Relaxed structures: MgTa2S4

One point defect at a time was put into MgTa2S4: S-on-Mg antisite; S vacancy (4-fold site). The perfect cell has 35 atoms. Its lattice was held, and the atoms relaxed.

MgTa2S4 (Imm2), relaxed in r2SCAN+D3(BJ):
{"group": "Imm2", "cell": {"a": 3.327, "b": 13.28, "c": 5.703}, "sites": [["Mg", "2b", 0, 0.5, 0.0026], ["S", "4d", 0, 0.1305, 0.6765], ["S", "4d", 0, 0.3685, 0.6777], ["Ta", "4d", 0, 0.2479, 0.0114]]}

A neutral S-on-Mg antisite in MgTa2S4 (Imm2), 35-atom cell, relaxed in r2SCAN:
35
Lattice="6.6929 0 -5.7355 -5.0196 6.6893 -2.8678 5.0196 6.6893 2.8678" pbc="T T T"
S 1.705 4.985 -6.774
S 1.705 8.393 -6.774
Ta 3.358 3.36 -5.887
Ta 3.358 10.018 -5.887
S 3.371 1.7 -4.029
S 6.669 4.835 -3.997
S 6.669 8.543 -3.997
S 3.371 11.679 -4.029
S 3.327 4.809 -3.936
S 0.101 4.902 -3.941
S 0.101 8.477 -3.941
S 3.327 8.57 -3.936
Ta 1.67 3.179 -3.076
Mg 8.184 6.689 -3.145
Ta 1.67 10.2 -3.076
Ta 5.025 3.258 -3.031
Ta 5.025 10.12 -3.031
Mg 3.732 6.689 -2.393
Mg -0.514 6.689 -2.337
S 4.938 4.898 -1.155
S 4.938 8.48 -1.155
S 1.717 1.653 -1.092
S 1.667 4.524 -1.108
S 1.641 6.689 -1.063
S 1.667 8.854 -1.108
S 1.717 11.725 -1.092
S -1.613 4.891 -1.01
S -1.613 8.487 -1.01
Ta -0.028 3.206 -0.111
Ta 3.399 3.252 -0.112
Ta 3.399 10.127 -0.112
Ta -0.028 10.173 -0.111
S 3.301 4.96 1.706
S 3.301 8.418 1.706
Mg 5.116 6.689 2.776

A neutral S-on-Mg antisite in MgTa2S4 (Imm2), 35-atom cell, relaxed in PBEsol:
35
Lattice="6.6231 0 -5.684 -4.9673 6.6732 -2.842 4.9673 6.6732 2.842" pbc="T T T"
S 1.694 4.984 -6.697
S 1.694 8.363 -6.697
Ta 3.323 3.343 -5.837
Ta 3.323 10.003 -5.837
S 3.343 1.681 -3.992
S 6.586 4.82 -3.97
S 6.586 8.527 -3.97
S 3.343 11.665 -3.992
S 3.292 4.794 -3.903
S 0.121 4.896 -3.906
S 0.121 8.45 -3.906
S 3.292 8.553 -3.903
Mg 8.092 6.673 -3.145
Ta 1.662 3.165 -3.046
Ta 4.969 3.244 -3.001
Ta 4.969 10.103 -3.001
Ta 1.662 10.181 -3.046
Mg 3.682 6.673 -2.372
Mg -0.548 6.673 -2.33
S 1.715 1.642 -1.082
S 1.648 4.517 -1.094
S 4.888 4.887 -1.146
S 4.888 8.459 -1.146
S 1.648 8.83 -1.094
S 1.715 11.705 -1.082
S -1.593 4.876 -0.984
S 1.604 6.673 -1.03
S -1.593 8.471 -0.984
Ta -0.026 3.18 -0.108
Ta 3.37 3.238 -0.112
Ta 3.37 10.109 -0.112
Ta -0.026 10.166 -0.108
S 3.263 4.953 1.673
S 3.263 8.394 1.673
Mg 5.042 6.673 2.748

A neutral S-on-Mg antisite in MgTa2S4 (Imm2), 35-atom cell, relaxed in r2SCAN+D3(BJ):
35
Lattice="6.654 0 -5.7032 -4.9905 6.6402 -2.8516 4.9905 6.6402 2.8516" pbc="T T T"
S 1.696 4.963 -6.729
S 1.696 8.317 -6.729
Ta 3.336 3.331 -5.855
Ta 3.336 9.95 -5.855
S 3.355 1.669 -4.002
S 6.623 4.814 -3.98
S 6.623 8.466 -3.98
S 3.355 11.611 -4.002
S 3.307 4.785 -3.919
S 0.109 4.881 -3.923
S 0.109 8.399 -3.923
S 3.307 8.495 -3.919
Ta 1.664 3.152 -3.06
Mg 8.137 6.64 -3.135
Ta 1.664 10.128 -3.06
Ta 4.995 3.235 -3.013
Ta 4.995 10.045 -3.013
Mg 3.708 6.64 -2.378
Mg -0.52 6.64 -2.323
S 1.714 1.624 -1.088
S 1.659 4.491 -1.099
S 4.912 4.876 -1.144
S 4.912 8.405 -1.144
S 1.659 8.79 -1.099
S 1.714 11.656 -1.088
S -1.607 4.867 -0.995
S 1.628 6.64 -1.045
S -1.607 8.413 -0.995
Ta -0.029 3.175 -0.11
Ta 3.384 3.221 -0.111
Ta -0.029 10.105 -0.11
Ta 3.384 10.06 -0.111
S 3.281 4.938 1.688
S 3.281 8.343 1.688
Mg 5.069 6.64 2.753

A neutral S vacancy (4-fold site) in MgTa2S4 (Imm2), 35-atom cell, relaxed in r2SCAN:
34
Lattice="6.6929 0 -5.7355 -5.0196 6.6893 -2.8678 5.0196 6.6893 2.8678" pbc="T T T"
Ta 3.338 10.01 -5.802
Ta 3.347 3.381 -5.719
S 6.642 1.775 -3.888
S 6.672 4.925 -3.878
S 3.342 4.977 -3.874
S -0.023 8.444 -3.931
S 3.356 8.474 -3.873
S 3.347 11.646 -3.895
S 6.723 11.596 -3.888
S 0.013 4.923 -3.844
S 10.014 8.432 -3.826
S 6.71 8.45 -3.822
Ta 1.742 3.335 -2.965
Ta 4.951 3.341 -2.972
Mg -1.673 6.685 -2.873
Mg 1.676 6.709 -2.89
Mg 5.011 6.709 -2.878
Mg 8.363 6.672 -2.904
Ta 1.672 10.068 -2.945
Ta 5.035 10.081 -2.92
S 1.695 1.744 -1.055
S -1.69 4.889 -1.019
S 1.663 4.899 -1.043
S 5.016 4.91 -1.048
S -1.682 8.459 -1.028
S 1.675 8.453 -1.036
S 5.078 8.467 -1.023
S 1.679 11.6 -0.997
Ta -0.013 3.356 -0.064
Ta 3.344 3.365 -0.085
Ta 0.005 9.989 -0.059
Ta 3.352 9.981 -0.054
S 3.353 4.92 1.856
Mg 5.026 6.689 2.86

A neutral S vacancy (4-fold site) in MgTa2S4 (Imm2), 35-atom cell, relaxed in PBEsol:
34
Lattice="6.6231 0 -5.684 -4.9673 6.6732 -2.842 4.9673 6.6732 2.842" pbc="T T T"
Ta 3.303 9.99 -5.752
Ta 3.312 3.363 -5.686
S 3.307 4.944 -3.851
S -0.024 8.426 -3.901
S 6.653 11.571 -3.85
S 6.579 1.765 -3.85
S 0.016 4.903 -3.817
S 6.608 4.914 -3.84
S 6.631 8.434 -3.811
S 3.321 8.451 -3.847
S 3.311 11.602 -3.848
Ta 1.717 3.322 -2.94
Ta 4.91 3.331 -2.946
Mg 1.661 6.69 -2.866
Mg 4.956 6.685 -2.868
Ta 1.65 10.033 -2.919
Ta 4.985 10.047 -2.895
Mg -1.655 6.67 -2.845
Mg 8.275 6.723 -2.764
S 1.675 1.748 -1.047
S -1.673 4.88 -1.009
S 1.644 4.889 -1.035
S 4.967 4.9 -1.038
S -1.666 8.44 -1.015
S 1.654 8.429 -1.02
S 5.021 8.436 -1.013
S 1.663 11.567 -0.998
Ta -0.011 3.348 -0.061
Ta 3.309 3.358 -0.083
Ta 0 9.974 -0.064
Ta 3.319 9.96 -0.06
S 3.308 4.914 1.838
S 3.299 8.419 1.874
Mg 4.976 6.671 2.823

A neutral S vacancy (4-fold site) in MgTa2S4 (Imm2), 35-atom cell, relaxed in r2SCAN+D3(BJ):
34
Lattice="6.654 0 -5.7032 -4.9905 6.6402 -2.8516 4.9905 6.6402 2.8516" pbc="T T T"
Ta 3.317 9.939 -5.768
Ta 3.329 3.355 -5.69
S 6.604 1.747 -3.862
S 6.635 4.901 -3.859
S 3.323 4.951 -3.859
S -0.025 8.369 -3.915
S 3.336 8.4 -3.855
S 6.683 11.526 -3.861
S 3.326 11.576 -3.862
S 0.014 4.895 -3.825
S 6.67 8.378 -3.806
S 9.958 8.359 -3.81
Ta 1.734 3.308 -2.951
Ta 4.922 3.316 -2.957
Mg -1.663 6.634 -2.861
Mg 8.314 6.641 -2.857
Mg 1.665 6.66 -2.879
Mg 4.982 6.657 -2.87
Ta 1.661 9.99 -2.928
Ta 5.005 10.005 -2.903
S 1.686 1.718 -1.055
S -1.678 4.868 -1.01
S 1.655 4.875 -1.034
S 4.986 4.886 -1.038
S -1.674 8.382 -1.015
S 1.664 8.374 -1.024
S 5.05 8.387 -1.014
S 1.669 11.523 -0.995
Ta -0.01 3.33 -0.064
Ta 3.325 3.338 -0.083
Ta 0.003 9.917 -0.058
Ta 3.333 9.907 -0.054
S 3.331 4.896 1.843
Mg 4.999 6.638 2.835
